Relaxed surfaces of SePb5S4 (I4/m)

Miller indices refer to the conventional cell with roughly a = 9.5 Å, c = 6.0 Å. A slab's termination, or an adsorbate's site, needn't be the most stable one. Unless it was free, the lattice is the bulk crystal's, which may come from another functional.

A (001) slab (20 Pb, 16 S and 4 Se atoms), relaxed in r2SCAN:
40
Lattice="9.5113 0 0 0 9.5113 0 0 0 23.4487" pbc="T T F"
Se 0 0 7.134
Pb 6.612 1 7.198
Pb 1 2.899 7.198
Pb 8.512 6.612 7.198
Pb 2.899 8.512 7.198
Pb 4.756 4.756 7.265
S 3.781 1.922 7.392
S 7.59 3.781 7.392
S 1.922 5.73 7.392
S 5.73 7.59 7.392
S 6.674 0.975 9.886
S 0.975 2.838 9.886
S 8.536 6.674 9.886
S 2.838 8.536 9.886
Pb 0 0 9.981
Pb 3.768 1.846 10.083
Pb 7.665 3.768 10.083
Se 4.756 4.756 10.081
Pb 1.846 5.744 10.083
Pb 5.744 7.665 10.083
Se 0 0 13.368
Pb 6.602 0.988 13.365
Pb 0.988 2.909 13.365
Pb 8.523 6.602 13.365
Pb 2.909 8.523 13.365
Pb 4.756 4.756 13.467
S 3.78 1.918 13.563
S 7.593 3.78 13.563
S 1.918 5.731 13.563
S 5.731 7.593 13.563
S 6.677 0.975 16.057
S 0.975 2.834 16.057
S 8.537 6.677 16.057
S 2.834 8.537 16.057
Pb 0 0 16.184
Pb 3.756 1.856 16.251
Pb 7.655 3.756 16.251
Se 4.756 4.756 16.315
Pb 1.856 5.755 16.251
Pb 5.755 7.655 16.251

A (310) slab (20 Pb, 16 S and 4 Se atoms), relaxed in r2SCAN:
40
Lattice="6.0191 0 0 3.0096 15.0388 0 0 0 23.5661" pbc="T T F"
Se 3.01 6.007 7.241
Pb 6.019 0.011 7.311
Pb 6.019 6.03 7.285
S 6.019 9.032 7.324
Pb 3.01 9.092 7.278
Pb 6.019 12.042 7.334
Pb 3.01 2.937 7.36
S 6.019 2.982 7.42
S 3.01 12.05 7.415
S 6.019 15.014 7.417
S 6.019 6.041 10.025
S 3.01 8.997 10.008
S 3.01 3.014 10.089
Pb 6.019 3.081 10.147
Pb 3.01 6.022 10.121
Pb 6.019 9.015 10.061
S 6.019 12.016 10.054
Pb 3.01 11.964 10.151
Se 3.01 15.036 10.156
Pb 6.019 15.025 10.164
Pb 3.01 3.001 13.445
Pb 6.019 5.943 13.42
Pb 3.01 9.037 13.402
Se 6.019 9.026 13.41
Pb 6.019 12.098 13.415
Pb 6.019 0.008 13.505
S 6.019 2.982 13.541
S 3.01 6.009 13.477
S 3.01 12.046 13.512
S 3.01 0.027 13.558
S 6.019 6.041 16.146
S 3.01 9.048 16.149
Pb 3.01 6.086 16.207
Pb 3.01 12.02 16.232
S 6.019 12.012 16.151
S 3.01 15.03 16.242
Se 3.01 3.016 16.325
Pb 6.019 2.993 16.281
Pb 6.019 9.012 16.256
Pb 6.019 14.97 16.288

A (100) slab (30 Pb, 24 S and 6 Se atoms), relaxed in r2SCAN:
60
Lattice="6.0191 0 0 0 19.0227 0 0 0 28.687" pbc="T T F"
Se 0 19.015 7.24
Pb 3.01 18.895 7.396
S 3.01 6.645 8.275
Pb 0 16.305 8.277
S 3.01 16.305 8.266
Pb 0 6.597 8.35
Pb 3.01 4.043 9.022
S 0 4.008 9.071
S 0 13.324 9.236
Pb 3.01 13.335 9.204
S 3.01 0.91 9.95
Pb 0 1.022 9.907
Pb 0 10.672 10.061
S 3.01 10.602 10.159
Pb 3.01 7.719 10.843
S 0 17.184 10.933
S 0 7.541 10.962
Pb 3.01 17.229 10.972
Pb 0 4.706 11.912
Se 3.01 4.72 11.868
Pb 0 14.242 11.934
Se 3.01 14.248 11.925
S 0 11.333 12.717
Pb 3.01 11.269 12.859
Pb 3.01 1.845 13.007
S 0 1.872 13.036
Pb 0 8.464 13.764
S 3.01 8.515 13.847
Pb 0 18.039 13.856
S 3.01 18.043 13.943
S 0 5.735 14.744
Pb 3.01 5.739 14.831
S 0 15.263 14.84
Pb 3.01 15.315 14.923
Pb 0 2.911 15.68
S 3.01 2.884 15.651
Pb 0 12.51 15.828
S 3.01 12.445 15.97
Se 0 0.036 16.819
Pb 3.01 0.05 16.775
Se 0 9.53 16.762
Pb 3.01 9.537 16.753
Pb 0 6.549 17.715
S 3.01 16.237 17.725
S 3.01 6.594 17.754
Pb 0 16.059 17.844
S 0 13.176 18.528
Pb 3.01 13.106 18.626
S 0 3.845 18.737
Pb 3.01 3.734 18.78
Pb 0 10.443 19.483
S 3.01 10.455 19.451
S 3.01 0.748 19.616
Pb 0 0.713 19.665
Pb 3.01 17.181 20.337
S 0 7.473 20.421
Pb 3.01 7.473 20.41
S 0 17.133 20.412
Pb 0 4.883 21.291
Se 3.01 4.763 21.447

A (112) slab (20 Pb, 16 S and 4 Se atoms), relaxed in r2SCAN:
40
Lattice="7.3682 0 0 0 13.4511 0 0 0 25.9056" pbc="T T F"
Pb 5.1 1.272 7.491
S 6.078 12.268 7.929
S 7.249 2.557 8.463
Pb 0.134 9.511 8.471
Se 1.199 6.766 8.76
Pb 1.119 0.039 8.855
Pb 2.423 4.079 9.397
S 2.338 10.671 9.531
S 3.775 1.355 9.856
Pb 3.573 8.002 9.925
Pb 4.904 12.093 10.404
S 4.807 5.329 10.572
S 6.268 9.463 10.875
Pb 6.123 2.773 10.961
Pb 7.356 6.683 11.366
Se 0.069 13.406 11.505
S 1.301 4.056 11.84
Pb 1.25 10.696 12.109
S 2.538 7.985 12.457
Pb 2.503 1.334 12.806
Pb 3.636 5.392 13.099
S 3.601 12.192 13.449
Pb 4.889 9.481 13.796
S 4.838 2.669 14.066
Se 6.069 6.771 14.401
Pb 6.152 0.042 14.539
Pb 0.016 3.953 14.945
S 7.239 10.714 15.031
S 1.332 1.397 15.334
Pb 1.235 8.084 15.502
S 2.364 5.371 16.049
Pb 2.565 12.175 15.981
S 3.801 9.506 16.375
Pb 3.716 2.646 16.508
Pb 5.02 6.687 17.051
Se 4.94 13.411 17.145
S 6.258 4.168 17.443
Pb 6.005 10.665 17.435
S 0.061 7.908 17.976
Pb 1.039 5.453 18.415
